Relaxed point defects in W2NiPt3 (Cm)

Each is one defect in a periodic cell, named by the atoms that it adds and removes. Nearby atoms may have rearranged, and its site needn't be the most stable one. Unless it was free, the lattice is the bulk crystal's, which may come from another functional.

One Ni vacancy (Ni7Pt24W16), relaxed in r2SCAN:
47
Lattice="6.8752 -3.8824 5.179 8.6171 3.8824 -0.027 -6.0505 5.8236 5.2195" pbc="T T T"
Pt 0.772 1.921 1.675
Pt 5.06 3.876 1.657
W 3.363 1.939 2.53
W 7.69 3.88 2.496
Pt 1.677 0.003 3.423
Pt 5.993 1.933 3.416
Pt 1.677 3.888 3.444
Pt 5.986 5.816 3.425
Pt 8.555 -1.968 4.334
Pt 4.228 -0.001 4.327
Pt 12.851 0.006 4.307
Pt 8.546 1.94 4.323
Pt 4.232 3.87 4.328
Pt 4.246 7.787 4.346
Pt -0.078 1.951 4.355
Pt -0.082 5.824 4.355
W 11.085 -1.947 5.17
W 6.774 -0.008 5.197
W 15.372 0.002 5.163
W 2.462 1.941 5.214
W 11.073 1.939 5.187
W -1.841 3.886 5.21
W 6.771 3.881 5.197
W 2.466 5.831 5.213
Ni 5.111 -1.94 6.041
Ni 9.411 -0.009 6.029
Ni 5.116 1.937 6.031
Ni 9.416 3.884 6.04
Ni 5.104 5.83 6.034
Ni 0.805 3.888 6.057
Ni 0.804 7.759 6.056
Pt 3.328 -0.002 6.867
Pt 7.634 1.939 6.854
Pt 3.331 3.883 6.866
Pt -1.044 5.824 6.866
Pt 7.625 5.828 6.855
Pt 3.342 7.789 6.866
W 5.941 -0.007 7.701
W 1.635 1.942 7.733
W 10.247 1.943 7.692
W 5.937 3.884 7.699
W 1.635 5.826 7.718
W 5.931 7.769 7.716
Pt 4.238 1.936 8.644
Pt -0.058 3.892 8.636
Pt 8.554 3.879 8.624
Pt 4.241 5.821 8.63
